Relaxed structures from a DFT study of Mn at the Σ27 (115)[1-10] symmetric tilt grain boundary in fcc Cu

They can include metastable forms and reference structures, such as a clean host or a free molecule. Learned potentials proposed many of the starting structures, and made any amorphous part.

A slab (Cu215Mn, net moment 4.6 μB), relaxed in r2SCAN with the first 30 atoms held:
216
Lattice="7.5851 0 0 0 13.1378 0 0 0 37.52" pbc="T T F"
Cu 1.266 6.223 17.369
Cu 3.794 6.223 17.369
Cu 6.323 6.223 17.369
Cu 1.266 12.188 17.697
Cu 3.794 12.188 17.697
Cu 6.323 12.188 17.697
Cu 0.002 4.132 17.846
Cu 2.53 4.132 17.846
Cu 5.058 4.132 17.846
Cu 1.266 9.626 17.923
Cu 3.794 9.626 17.923
Cu 6.323 9.626 17.923
Cu 0.002 1.092 18.563
Cu 2.53 1.092 18.563
Cu 5.058 1.092 18.563
Cu 0.002 7.661 18.952
Cu 2.53 7.661 18.952
Cu 5.058 7.661 18.952
Cu 1.266 3.057 19.593
Cu 3.794 3.057 19.593
Cu 6.323 3.057 19.593
Cu 0.002 10.701 19.669
Cu 2.53 10.701 19.669
Cu 5.058 10.701 19.669
Cu 1.266 5.619 19.819
Cu 3.794 5.619 19.819
Cu 6.323 5.619 19.819
Cu 1.266 12.792 20.146
Cu 3.794 12.792 20.146
Cu 6.323 12.792 20.146
Cu 2.512 5.335 6.496
Cu 5.04 5.335 6.496
Cu 7.569 5.335 6.496
Cu 1.252 9.743 7.047
Cu 3.78 9.743 7.047
Cu 6.308 9.743 7.047
Cu 2.514 2.805 7.162
Cu 5.043 2.805 7.161
Cu 7.571 2.805 7.161
Cu 1.255 0.558 7.466
Cu 3.783 0.557 7.467
Cu 6.312 0.557 7.466
Cu 1.25 7.218 7.538
Cu 3.778 7.218 7.538
Cu 6.306 7.218 7.538
Cu 2.515 11.55 8.202
Cu 5.043 11.55 8.202
Cu 7.572 11.55 8.202
Cu 1.249 4.642 8.419
Cu 3.777 4.642 8.419
Cu 6.305 4.642 8.419
Cu 2.516 8.921 8.934
Cu 5.045 8.921 8.934
Cu 7.573 8.921 8.934
Cu 1.248 2.26 9.216
Cu 3.777 2.26 9.216
Cu 6.305 2.26 9.215
Cu 2.515 6.473 9.625
Cu 5.044 6.473 9.624
Cu 7.572 6.473 9.625
Cu 1.251 13.012 9.818
Cu 3.779 13.012 9.818
Cu 6.308 13.012 9.818
Cu 1.256 10.632 10.334
Cu 3.785 10.632 10.334
Cu 6.313 10.632 10.334
Cu 2.516 3.999 10.491
Cu 5.044 3.999 10.491
Cu 7.572 3.999 10.491
Cu 1.256 8.223 10.974
Cu 3.784 8.223 10.974
Cu 6.312 8.223 10.974
Cu 2.518 1.516 11.254
Cu 5.046 1.516 11.254
Cu 7.574 1.516 11.254
Cu 1.258 5.774 11.68
Cu 3.786 5.774 11.681
Cu 6.314 5.774 11.681
Cu 2.522 12.273 11.887
Cu 5.05 12.273 11.888
Cu 7.578 12.273 11.887
Cu 2.526 9.913 12.442
Cu 5.055 9.913 12.442
Cu 7.583 9.913 12.442
Cu 1.259 3.221 12.522
Cu 3.787 3.221 12.522
Cu 6.316 3.221 12.522
Cu 2.527 7.495 12.996
Cu 5.055 7.495 12.996
Cu 7.584 7.494 12.996
Cu 1.257 0.788 13.369
Cu 3.786 0.788 13.369
Cu 6.314 0.788 13.368
Cu 0 4.984 13.67
Cu 2.528 4.984 13.67
Cu 5.057 4.984 13.67
Cu 1.263 11.582 14.011
Cu 3.792 11.582 14.011
Cu 6.32 11.582 14.011
Cu 1.267 9.147 14.482
Cu 3.795 9.148 14.482
Cu 6.324 9.147 14.482
Cu 2.526 2.526 14.599
Cu 5.055 2.526 14.6
Cu 7.583 2.526 14.599
Cu 1.269 6.678 14.953
Cu 3.797 6.678 14.953
Cu 6.325 6.678 14.953
Cu 2.524 0.129 15.626
Cu 5.052 0.129 15.626
Cu 7.581 0.129 15.626
Cu 1.265 4.363 15.724
Cu 3.794 4.363 15.723
Cu 6.322 4.363 15.724
Cu 0.001 10.745 16.03
Cu 2.529 10.745 16.03
Cu 5.058 10.745 16.03
Cu 0.006 8.187 16.425
Cu 2.534 8.187 16.425
Cu 5.063 8.187 16.425
Cu 1.263 2.1 16.736
Cu 3.791 2.1 16.736
Cu 6.32 2.1 16.737
Cu 1.263 8.669 20.779
Cu 3.791 8.668 20.78
Cu 6.32 8.669 20.78
Cu 0.006 1.617 21.09
Cu 2.535 1.617 21.09
Cu 5.063 1.617 21.09
Cu 0.001 4.175 21.485
Cu 2.529 4.175 21.485
Cu 5.058 4.175 21.485
Cu 1.265 10.933 21.791
Cu 3.793 10.932 21.79
Cu 6.323 10.932 21.79
Cu 2.524 6.698 21.89
Cu 5.052 6.698 21.889
Cu 7.58 6.698 21.889
Cu 1.269 0.109 22.562
Cu 3.797 0.109 22.563
Cu 6.325 0.109 22.563
Cu 2.525 9.097 22.917
Cu 5.054 9.097 22.918
Cu 7.584 9.097 22.918
Cu 1.267 2.578 23.033
Cu 3.795 2.577 23.034
Cu 6.323 2.577 23.034
Cu 1.262 5.012 23.503
Cu 3.79 5.011 23.502
Cu 6.319 5.011 23.502
Cu 0.001 11.554 23.844
Cu 2.527 11.554 23.844
Cu 5.057 11.552 23.841
Cu 1.257 7.357 24.145
Cu 3.785 7.357 24.144
Cu 6.314 7.358 24.144
Cu 0 0.925 24.522
Cu 2.526 0.925 24.522
Cu 5.055 0.923 24.522
Cu 1.259 9.795 24.999
Cu 3.786 9.793 24.996
Cu 6.317 9.794 24.996
Cu 2.525 3.341 25.073
Cu 5.054 3.34 25.073
Cu 7.583 3.341 25.073
Cu 2.521 5.703 25.623
Cu 5.049 5.705 25.618
Cu 7.577 5.703 25.624
Cu 1.258 12.342 25.839
Cu 3.784 12.339 25.832
Cu 6.317 12.339 25.832
Cu 2.517 8.086 26.258
Cu 5.045 8.088 26.257
Cu 7.573 8.086 26.258
Cu 3.783 1.649 26.545
Cu 6.313 1.649 26.545
Cu 1.256 1.65 26.552
Cu 2.515 10.57 27.035
Cu 5.044 10.567 27.027
Cu 7.574 10.57 27.035
Cu 1.256 4.06 27.18
Cu 3.788 4.061 27.175
Cu 6.308 4.061 27.175
Cu 1.25 6.441 27.685
Cu 3.784 6.443 27.687
Cu 6.3 6.443 27.687
Cu 2.51 13.04 27.908
Cu 5.044 13.031 27.881
Cu 7.577 13.041 27.907
Cu 1.249 8.82 28.297
Cu 3.779 8.825 28.299
Cu 6.305 8.825 28.299
Cu 5.045 2.34 28.587
Cu 2.519 2.356 28.589
Cu 7.571 2.357 28.589
Cu 1.248 11.198 29.122
Cu 3.778 11.204 29.107
Cu 6.305 11.204 29.107
Cu 2.532 4.992 29.289
Cu 5.043 4.955 29.312
Cu 7.553 4.992 29.289
Cu 3.801 0.602 29.988
Cu 6.282 0.602 29.988
Cu 1.256 7.1 30.044
Cu 3.789 7.111 30.044
Cu 6.307 7.111 30.045
Mn 1.249 0.7 30.189
Cu 2.513 9.332 30.353
Cu 7.574 9.332 30.353
Cu 5.043 9.358 30.36
Cu 3.766 3.141 30.48
Cu 6.321 3.141 30.48
Cu 1.251 3.291 30.471
Cu 2.533 11.801 31.078
Cu 7.547 11.801 31.079
Cu 5.04 11.863 31.051

A slab (Cu215Mn, net moment 4.5 μB), relaxed in r2SCAN with the first 30 atoms held:
216
Lattice="7.5851 0 0 0 13.1378 0 0 0 37.52" pbc="T T F"
Cu 1.266 6.223 17.369
Cu 3.794 6.223 17.369
Cu 6.323 6.223 17.369
Cu 1.266 12.188 17.697
Cu 3.794 12.188 17.697
Cu 6.323 12.188 17.697
Cu 0.002 4.132 17.846
Cu 2.53 4.132 17.846
Cu 5.058 4.132 17.846
Cu 1.266 9.626 17.923
Cu 3.794 9.626 17.923
Cu 6.323 9.626 17.923
Cu 0.002 1.092 18.563
Cu 2.53 1.092 18.563
Cu 5.058 1.092 18.563
Cu 0.002 7.661 18.952
Cu 2.53 7.661 18.952
Cu 5.058 7.661 18.952
Cu 1.266 3.057 19.593
Cu 3.794 3.057 19.593
Cu 6.323 3.057 19.593
Cu 0.002 10.701 19.669
Cu 2.53 10.701 19.669
Cu 5.058 10.701 19.669
Cu 1.266 5.619 19.819
Cu 3.794 5.619 19.819
Cu 6.323 5.619 19.819
Cu 1.266 12.792 20.146
Cu 3.794 12.792 20.146
Cu 6.323 12.792 20.146
Cu 2.512 5.334 6.496
Cu 5.04 5.334 6.495
Cu 7.569 5.334 6.496
Cu 1.252 9.743 7.047
Cu 3.78 9.743 7.047
Cu 6.308 9.743 7.047
Cu 2.515 2.805 7.161
Cu 5.043 2.805 7.161
Cu 7.571 2.805 7.162
Cu 1.256 0.557 7.466
Cu 3.784 0.557 7.467
Cu 6.312 0.557 7.466
Cu 1.25 7.218 7.538
Cu 3.778 7.217 7.537
Cu 6.306 7.218 7.538
Cu 2.515 11.55 8.202
Cu 5.043 11.55 8.202
Cu 7.572 11.55 8.202
Cu 1.249 4.642 8.419
Cu 3.777 4.642 8.419
Cu 6.306 4.642 8.419
Cu 2.517 8.921 8.934
Cu 5.045 8.921 8.934
Cu 7.573 8.921 8.934
Cu 1.248 2.26 9.215
Cu 3.777 2.26 9.216
Cu 6.305 2.26 9.216
Cu 2.516 6.473 9.625
Cu 5.044 6.473 9.624
Cu 7.572 6.473 9.624
Cu 1.251 13.012 9.818
Cu 3.779 13.012 9.818
Cu 6.308 13.012 9.818
Cu 1.257 10.632 10.334
Cu 3.785 10.632 10.334
Cu 6.313 10.632 10.334
Cu 2.516 3.999 10.491
Cu 5.044 3.999 10.491
Cu 7.572 3.999 10.491
Cu 1.256 8.223 10.974
Cu 3.784 8.223 10.974
Cu 6.313 8.223 10.974
Cu 2.518 1.516 11.254
Cu 5.046 1.516 11.254
Cu 7.574 1.516 11.254
Cu 1.258 5.774 11.681
Cu 3.786 5.774 11.681
Cu 6.314 5.774 11.681
Cu 2.521 12.273 11.888
Cu 5.05 12.273 11.888
Cu 7.578 12.273 11.887
Cu 2.526 9.913 12.443
Cu 5.055 9.913 12.443
Cu 7.583 9.913 12.442
Cu 1.259 3.221 12.522
Cu 3.787 3.221 12.522
Cu 6.316 3.221 12.522
Cu 2.527 7.494 12.996
Cu 5.056 7.494 12.996
Cu 7.584 7.495 12.996
Cu 1.257 0.788 13.368
Cu 3.786 0.788 13.369
Cu 6.314 0.788 13.368
Cu 0 4.984 13.67
Cu 2.529 4.984 13.67
Cu 5.057 4.984 13.67
Cu 1.263 11.582 14.011
Cu 3.792 11.582 14.011
Cu 6.32 11.582 14.011
Cu 1.267 9.147 14.482
Cu 3.795 9.147 14.482
Cu 6.324 9.147 14.482
Cu 2.526 2.526 14.599
Cu 5.055 2.526 14.599
Cu 7.583 2.526 14.599
Cu 1.269 6.677 14.953
Cu 3.797 6.678 14.953
Cu 6.325 6.678 14.953
Cu 2.524 0.129 15.626
Cu 5.053 0.129 15.626
Cu 7.581 0.129 15.626
Cu 1.265 4.363 15.723
Cu 3.793 4.363 15.724
Cu 6.322 4.363 15.724
Cu 0.001 10.745 16.03
Cu 2.53 10.745 16.03
Cu 5.058 10.745 16.03
Cu 0.006 8.187 16.425
Cu 2.534 8.187 16.425
Cu 5.063 8.187 16.425
Cu 1.263 2.1 16.736
Cu 3.791 2.1 16.736
Cu 6.32 2.1 16.737
Cu 1.263 8.667 20.779
Cu 3.791 8.668 20.778
Cu 6.319 8.667 20.779
Cu 0.006 1.618 21.091
Cu 2.534 1.617 21.09
Cu 5.063 1.617 21.09
Cu 0.001 4.177 21.487
Cu 2.529 4.177 21.487
Cu 5.058 4.177 21.486
Cu 1.265 10.93 21.79
Cu 3.794 10.931 21.79
Cu 6.322 10.93 21.79
Cu 2.524 6.698 21.892
Cu 5.052 6.698 21.891
Cu 7.58 6.698 21.892
Cu 1.268 0.108 22.562
Cu 3.797 0.109 22.562
Cu 6.326 0.108 22.562
Cu 2.526 9.093 22.917
Cu 5.055 9.093 22.917
Cu 7.583 9.092 22.916
Cu 1.267 2.579 23.033
Cu 3.795 2.579 23.03
Cu 6.323 2.58 23.033
Cu 1.262 5.014 23.508
Cu 3.791 5.013 23.505
Cu 6.32 5.015 23.508
Cu 0 11.549 23.841
Cu 2.528 11.551 23.841
Cu 5.057 11.552 23.841
Cu 1.256 7.356 24.153
Cu 3.785 7.356 24.151
Cu 6.314 7.356 24.153
Cu 2.526 0.929 24.518
Cu 5.056 0.929 24.518
Cu 7.584 0.928 24.519
Cu 1.259 9.788 24.995
Cu 3.787 9.791 24.992
Cu 6.316 9.788 24.995
Cu 2.527 3.346 25.07
Cu 5.053 3.346 25.07
Cu 7.583 3.346 25.071
Cu 2.522 5.705 25.632
Cu 5.047 5.705 25.633
Cu 7.577 5.704 25.642
Cu 1.258 12.343 25.826
Cu 3.786 12.344 25.828
Cu 6.313 12.343 25.825
Cu 2.521 8.087 26.265
Cu 5.042 8.087 26.265
Cu 7.574 8.083 26.269
Cu 1.255 1.657 26.542
Cu 3.784 1.658 26.539
Cu 6.313 1.656 26.543
Cu 2.517 10.572 27.023
Cu 5.043 10.573 27.022
Cu 7.573 10.572 27.021
Cu 1.257 4.059 27.185
Cu 3.784 4.062 27.186
Cu 6.31 4.058 27.184
Cu 1.261 6.444 27.71
Cu 3.779 6.439 27.71
Cu 6.297 6.443 27.711
Cu 2.516 13.044 27.88
Cu 5.043 13.044 27.879
Cu 7.572 13.032 27.872
Cu 1.25 8.84 28.297
Cu 3.777 8.832 28.306
Cu 6.304 8.839 28.297
Cu 2.517 2.349 28.587
Cu 5.045 2.348 28.587
Cu 7.573 2.328 28.6
Cu 1.249 11.216 29.098
Cu 3.777 11.224 29.093
Cu 6.305 11.216 29.098
Cu 2.531 4.962 29.347
Cu 5.028 4.961 29.346
Mn 7.573 4.944 29.439
Cu 1.247 0.594 29.965
Cu 3.778 0.635 29.983
Cu 6.309 0.594 29.964
Cu 3.785 7.134 30.063
Cu 1.278 7.167 30.065
Cu 6.292 7.168 30.065
Cu 2.521 9.395 30.36
Cu 5.037 9.394 30.36
Cu 7.572 9.38 30.356
Cu 6.279 3.049 30.538
Cu 1.28 3.05 30.538
Cu 3.779 3.147 30.492
Cu 2.516 11.886 31.036
Cu 5.036 11.886 31.036
Cu 7.568 11.867 31.041

A slab (Cu215Mn, net moment 4.7 μB), relaxed in r2SCAN with the first 30 atoms held:
216
Lattice="7.5851 0 0 0 13.1378 0 0 0 37.52" pbc="T T F"
Cu 1.266 6.223 17.369
Cu 3.794 6.223 17.369
Cu 6.323 6.223 17.369
Cu 1.266 12.188 17.697
Cu 3.794 12.188 17.697
Cu 6.323 12.188 17.697
Cu 0.002 4.132 17.846
Cu 2.53 4.132 17.846
Cu 5.058 4.132 17.846
Cu 1.266 9.626 17.923
Cu 3.794 9.626 17.923
Cu 6.323 9.626 17.923
Cu 0.002 1.092 18.563
Cu 2.53 1.092 18.563
Cu 5.058 1.092 18.563
Cu 0.002 7.661 18.952
Cu 2.53 7.661 18.952
Cu 5.058 7.661 18.952
Cu 1.266 3.057 19.593
Cu 3.794 3.057 19.593
Cu 6.323 3.057 19.593
Cu 0.002 10.701 19.669
Cu 2.53 10.701 19.669
Cu 5.058 10.701 19.669
Cu 1.266 5.619 19.819
Cu 3.794 5.619 19.819
Cu 6.323 5.619 19.819
Cu 1.266 12.792 20.146
Cu 3.794 12.792 20.146
Cu 6.323 12.792 20.146
Cu 2.512 5.334 6.495
Cu 5.04 5.334 6.495
Cu 7.568 5.334 6.495
Cu 1.251 9.742 7.047
Cu 3.78 9.742 7.047
Cu 6.308 9.742 7.047
Cu 2.514 2.805 7.161
Cu 5.042 2.805 7.161
Cu 7.571 2.805 7.161
Cu 1.255 0.557 7.466
Cu 3.783 0.557 7.466
Cu 6.312 0.557 7.466
Cu 1.249 7.217 7.537
Cu 3.778 7.217 7.537
Cu 6.306 7.217 7.537
Cu 2.515 11.55 8.201
Cu 5.043 11.55 8.201
Cu 7.571 11.55 8.201
Cu 1.248 4.642 8.418
Cu 3.777 4.642 8.418
Cu 6.305 4.642 8.418
Cu 2.516 8.92 8.934
Cu 5.045 8.92 8.934
Cu 7.573 8.92 8.934
Cu 1.248 2.26 9.215
Cu 3.776 2.26 9.215
Cu 6.305 2.26 9.215
Cu 2.515 6.472 9.624
Cu 5.043 6.472 9.624
Cu 7.572 6.473 9.624
Cu 1.25 13.012 9.818
Cu 3.779 13.012 9.818
Cu 6.307 13.012 9.818
Cu 1.256 10.632 10.333
Cu 3.784 10.632 10.333
Cu 6.313 10.632 10.333
Cu 2.515 3.999 10.491
Cu 5.043 3.999 10.491
Cu 7.572 3.999 10.491
Cu 1.255 8.222 10.974
Cu 3.784 8.223 10.973
Cu 6.312 8.222 10.974
Cu 2.517 1.516 11.254
Cu 5.045 1.516 11.254
Cu 7.574 1.516 11.254
Cu 1.257 5.773 11.68
Cu 3.786 5.773 11.68
Cu 6.314 5.773 11.68
Cu 2.521 12.273 11.887
Cu 5.05 12.273 11.887
Cu 7.578 12.273 11.887
Cu 2.526 9.913 12.442
Cu 5.054 9.913 12.442
Cu 7.583 9.913 12.442
Cu 1.258 3.221 12.522
Cu 3.787 3.221 12.522
Cu 6.315 3.221 12.522
Cu 2.527 7.494 12.996
Cu 5.055 7.494 12.996
Cu 7.583 7.494 12.996
Cu 1.257 0.788 13.368
Cu 3.785 0.788 13.368
Cu 6.314 0.788 13.368
Cu 0 4.984 13.67
Cu 2.528 4.984 13.67
Cu 5.056 4.984 13.67
Cu 1.263 11.582 14.011
Cu 3.792 11.582 14.011
Cu 6.32 11.582 14.011
Cu 1.267 9.147 14.481
Cu 3.795 9.147 14.482
Cu 6.323 9.147 14.481
Cu 2.526 2.526 14.599
Cu 5.055 2.526 14.599
Cu 7.583 2.526 14.599
Cu 1.268 6.677 14.953
Cu 3.797 6.677 14.953
Cu 6.325 6.677 14.953
Cu 2.524 0.129 15.626
Cu 5.052 0.129 15.626
Cu 7.581 0.129 15.626
Cu 1.265 4.363 15.724
Cu 3.793 4.363 15.724
Cu 6.322 4.363 15.724
Cu 0.001 10.745 16.03
Cu 2.53 10.745 16.029
Cu 5.058 10.745 16.03
Cu 0.006 8.187 16.424
Cu 2.534 8.187 16.424
Cu 5.063 8.187 16.425
Cu 1.263 2.1 16.736
Cu 3.791 2.099 16.736
Cu 6.32 2.1 16.737
Cu 1.263 8.669 20.78
Cu 3.791 8.668 20.781
Cu 6.319 8.669 20.78
Cu 0.006 1.617 21.09
Cu 2.534 1.617 21.09
Cu 5.062 1.617 21.09
Cu 0.001 4.177 21.485
Cu 2.529 4.176 21.485
Cu 5.057 4.176 21.485
Cu 1.265 10.932 21.791
Cu 3.793 10.932 21.791
Cu 6.321 10.932 21.791
Cu 2.523 6.699 21.891
Cu 5.052 6.699 21.891
Cu 7.58 6.7 21.89
Cu 1.268 0.108 22.562
Cu 3.796 0.107 22.561
Cu 6.324 0.108 22.561
Cu 2.525 9.097 22.92
Cu 5.054 9.097 22.92
Cu 7.582 9.097 22.918
Cu 1.265 2.578 23.032
Cu 3.794 2.577 23.032
Cu 6.323 2.578 23.032
Cu 1.262 5.015 23.502
Cu 3.79 5.013 23.502
Cu 6.319 5.015 23.502
Cu 2.527 11.551 23.844
Cu 5.056 11.551 23.845
Cu 7.584 11.553 23.844
Cu 3.784 7.357 24.147
Cu 1.255 7.36 24.15
Cu 6.314 7.36 24.151
Cu 2.525 0.923 24.518
Cu 5.055 0.922 24.518
Cu 7.583 0.925 24.519
Cu 1.256 9.793 25.001
Cu 3.786 9.791 25.002
Cu 6.316 9.793 25.001
Cu 2.524 3.344 25.067
Cu 5.055 3.344 25.067
Cu 7.582 3.346 25.07
Cu 2.518 5.705 25.623
Cu 5.049 5.705 25.623
Cu 7.577 5.71 25.626
Cu 1.255 12.339 25.837
Cu 3.785 12.338 25.835
Cu 6.315 12.339 25.837
Cu 2.512 8.085 26.263
Cu 5.047 8.084 26.262
Cu 7.573 8.091 26.275
Cu 1.254 1.655 26.539
Cu 3.783 1.655 26.535
Cu 6.311 1.655 26.539
Cu 2.512 10.567 27.035
Cu 5.045 10.567 27.035
Cu 7.571 10.569 27.045
Cu 1.254 4.067 27.175
Cu 3.783 4.061 27.168
Cu 6.311 4.066 27.175
Cu 1.249 6.446 27.698
Cu 3.776 6.438 27.693
Cu 6.303 6.445 27.697
Cu 2.516 13.046 27.884
Cu 5.041 13.046 27.885
Cu 7.57 13.049 27.894
Cu 1.238 8.832 28.331
Cu 3.776 8.821 28.287
Cu 6.312 8.831 28.329
Cu 2.519 2.357 28.574
Cu 5.04 2.357 28.574
Cu 7.572 2.362 28.576
Cu 1.245 11.225 29.11
Cu 3.775 11.217 29.1
Cu 6.305 11.224 29.11
Cu 2.518 4.962 29.302
Cu 5.037 4.962 29.302
Cu 7.571 4.975 29.307
Cu 3.776 0.631 29.977
Cu 1.263 0.673 29.967
Cu 6.289 0.673 29.967
Cu 3.786 7.107 30.045
Cu 1.269 7.096 30.06
Cu 6.303 7.095 30.058
Cu 2.545 9.357 30.354
Cu 5.011 9.357 30.353
Cu 1.25 3.175 30.469
Cu 3.779 3.156 30.474
Cu 6.307 3.175 30.469
Mn 7.571 9.394 30.613
Cu 2.498 11.882 31.034
Cu 5.051 11.882 31.034
Cu 7.567 12.009 31.035

A slab (Cu215Mn, net moment 4.7 μB), relaxed in r2SCAN with the first 30 atoms held:
216
Lattice="7.5851 0 0 0 13.1378 0 0 0 37.52" pbc="T T F"
Cu 1.266 6.223 17.369
Cu 3.794 6.223 17.369
Cu 6.323 6.223 17.369
Cu 1.266 12.188 17.697
Cu 3.794 12.188 17.697
Cu 6.323 12.188 17.697
Cu 0.002 4.132 17.846
Cu 2.53 4.132 17.846
Cu 5.058 4.132 17.846
Cu 1.266 9.626 17.923
Cu 3.794 9.626 17.923
Cu 6.323 9.626 17.923
Cu 0.002 1.092 18.563
Cu 2.53 1.092 18.563
Cu 5.058 1.092 18.563
Cu 0.002 7.661 18.952
Cu 2.53 7.661 18.952
Cu 5.058 7.661 18.952
Cu 1.266 3.057 19.593
Cu 3.794 3.057 19.593
Cu 6.323 3.057 19.593
Cu 0.002 10.701 19.669
Cu 2.53 10.701 19.669
Cu 5.058 10.701 19.669
Cu 1.266 5.619 19.819
Cu 3.794 5.619 19.819
Cu 6.323 5.619 19.819
Cu 1.266 12.792 20.146
Cu 3.794 12.792 20.146
Cu 6.323 12.792 20.146
Cu 2.512 5.335 6.496
Cu 5.04 5.335 6.496
Cu 7.569 5.335 6.496
Cu 1.251 9.743 7.047
Cu 3.78 9.743 7.047
Cu 6.308 9.743 7.047
Cu 2.515 2.806 7.161
Cu 5.043 2.806 7.161
Cu 7.571 2.806 7.161
Cu 1.255 0.558 7.466
Cu 3.784 0.558 7.466
Cu 6.312 0.558 7.466
Cu 1.249 7.218 7.537
Cu 3.778 7.218 7.538
Cu 6.306 7.218 7.538
Cu 2.515 11.55 8.202
Cu 5.043 11.55 8.202
Cu 7.572 11.55 8.202
Cu 1.249 4.643 8.419
Cu 3.777 4.643 8.419
Cu 6.305 4.643 8.419
Cu 2.516 8.921 8.934
Cu 5.045 8.921 8.934
Cu 7.573 8.921 8.934
Cu 1.248 2.26 9.216
Cu 3.777 2.261 9.216
Cu 6.305 2.261 9.216
Cu 2.515 6.473 9.624
Cu 5.044 6.473 9.624
Cu 7.572 6.473 9.624
Cu 1.25 13.012 9.818
Cu 3.779 13.012 9.818
Cu 6.307 13.012 9.818
Cu 1.256 10.632 10.334
Cu 3.785 10.632 10.334
Cu 6.313 10.632 10.334
Cu 2.515 4 10.491
Cu 5.044 4 10.491
Cu 7.572 4 10.491
Cu 1.256 8.223 10.974
Cu 3.784 8.223 10.974
Cu 6.312 8.223 10.974
Cu 2.517 1.516 11.254
Cu 5.046 1.516 11.254
Cu 7.574 1.516 11.254
Cu 1.258 5.774 11.681
Cu 3.786 5.774 11.68
Cu 6.314 5.774 11.68
Cu 2.521 12.274 11.888
Cu 5.05 12.274 11.888
Cu 7.578 12.274 11.888
Cu 2.526 9.914 12.443
Cu 5.055 9.914 12.443
Cu 7.583 9.913 12.443
Cu 1.259 3.221 12.522
Cu 3.787 3.221 12.522
Cu 6.315 3.221 12.522
Cu 2.527 7.495 12.996
Cu 5.055 7.495 12.996
Cu 7.584 7.495 12.996
Cu 1.257 0.788 13.369
Cu 3.786 0.788 13.369
Cu 6.314 0.788 13.369
Cu 0 4.985 13.67
Cu 2.528 4.985 13.67
Cu 5.057 4.985 13.67
Cu 1.263 11.582 14.012
Cu 3.792 11.582 14.012
Cu 6.32 11.582 14.012
Cu 1.267 9.148 14.482
Cu 3.795 9.148 14.482
Cu 6.323 9.148 14.482
Cu 2.526 2.526 14.599
Cu 5.055 2.526 14.6
Cu 7.583 2.526 14.599
Cu 1.269 6.678 14.953
Cu 3.797 6.678 14.953
Cu 6.325 6.678 14.953
Cu 2.524 0.129 15.627
Cu 5.052 0.129 15.627
Cu 7.581 0.129 15.627
Cu 1.265 4.364 15.723
Cu 3.793 4.364 15.723
Cu 6.322 4.364 15.724
Cu 0.001 10.745 16.03
Cu 2.529 10.745 16.03
Cu 5.058 10.745 16.03
Cu 0.006 8.187 16.425
Cu 2.534 8.187 16.424
Cu 5.063 8.187 16.425
Cu 1.263 2.1 16.736
Cu 3.791 2.1 16.736
Cu 6.32 2.1 16.737
Cu 1.263 8.668 20.778
Cu 3.791 8.668 20.778
Cu 6.319 8.668 20.778
Cu 0.006 1.618 21.09
Cu 2.535 1.618 21.09
Cu 5.063 1.617 21.091
Cu 0.001 4.175 21.486
Cu 2.529 4.176 21.486
Cu 5.058 4.175 21.486
Cu 1.265 10.932 21.791
Cu 3.793 10.932 21.791
Cu 6.322 10.932 21.791
Cu 2.523 6.697 21.89
Cu 5.051 6.698 21.889
Cu 7.58 6.697 21.89
Cu 1.269 0.109 22.562
Cu 3.796 0.108 22.562
Cu 6.327 0.108 22.562
Cu 2.526 9.094 22.915
Cu 5.054 9.094 22.916
Cu 7.582 9.094 22.915
Cu 1.267 2.578 23.034
Cu 3.795 2.578 23.036
Cu 6.324 2.578 23.035
Cu 1.262 5.011 23.504
Cu 3.79 5.011 23.504
Cu 6.319 5.011 23.504
Cu 0 11.553 23.843
Cu 2.528 11.553 23.843
Cu 5.057 11.553 23.843
Cu 1.256 7.355 24.146
Cu 3.784 7.355 24.147
Cu 6.313 7.355 24.147
Cu 0 0.926 24.521
Cu 2.526 0.925 24.521
Cu 5.056 0.925 24.515
Cu 1.259 9.79 24.991
Cu 3.787 9.791 24.992
Cu 6.316 9.791 24.992
Cu 2.525 3.344 25.077
Cu 5.054 3.343 25.076
Cu 7.584 3.344 25.077
Cu 2.519 5.702 25.629
Cu 5.049 5.703 25.628
Cu 7.578 5.702 25.629
Cu 1.258 12.341 25.833
Cu 3.788 12.342 25.834
Cu 6.313 12.342 25.833
Cu 2.516 8.085 26.26
Cu 5.045 8.089 26.257
Cu 7.575 8.085 26.26
Cu 1.256 1.652 26.549
Cu 3.783 1.651 26.537
Cu 6.314 1.651 26.536
Cu 2.515 10.566 27.023
Cu 5.044 10.569 27.025
Cu 7.573 10.566 27.023
Cu 1.255 4.058 27.195
Cu 3.782 4.062 27.188
Cu 6.313 4.062 27.187
Cu 1.249 6.44 27.697
Cu 3.777 6.449 27.689
Cu 6.306 6.449 27.689
Cu 2.52 13.036 27.884
Cu 5.043 13.04 27.899
Cu 7.566 13.036 27.884
Cu 1.25 8.82 28.302
Cu 3.778 8.83 28.3
Cu 6.306 8.83 28.3
Cu 5.044 2.337 28.559
Cu 2.508 2.351 28.599
Cu 7.58 2.351 28.599
Cu 1.248 11.199 29.095
Cu 3.776 11.211 29.097
Cu 6.306 11.211 29.097
Cu 2.516 4.981 29.319
Cu 5.043 5.007 29.304
Cu 7.569 4.982 29.32
Cu 1.249 0.594 29.952
Cu 3.769 0.662 29.997
Cu 6.314 0.662 29.997
Cu 3.783 7.13 30.049
Cu 6.312 7.131 30.049
Cu 1.255 7.113 30.055
Cu 2.514 9.367 30.355
Cu 5.043 9.379 30.355
Cu 7.572 9.367 30.355
Cu 3.817 3.193 30.452
Cu 6.269 3.193 30.451
Mn 1.251 3.147 30.702
Cu 2.514 11.888 31.027
Cu 5.04 11.912 31.017
Cu 7.565 11.887 31.027
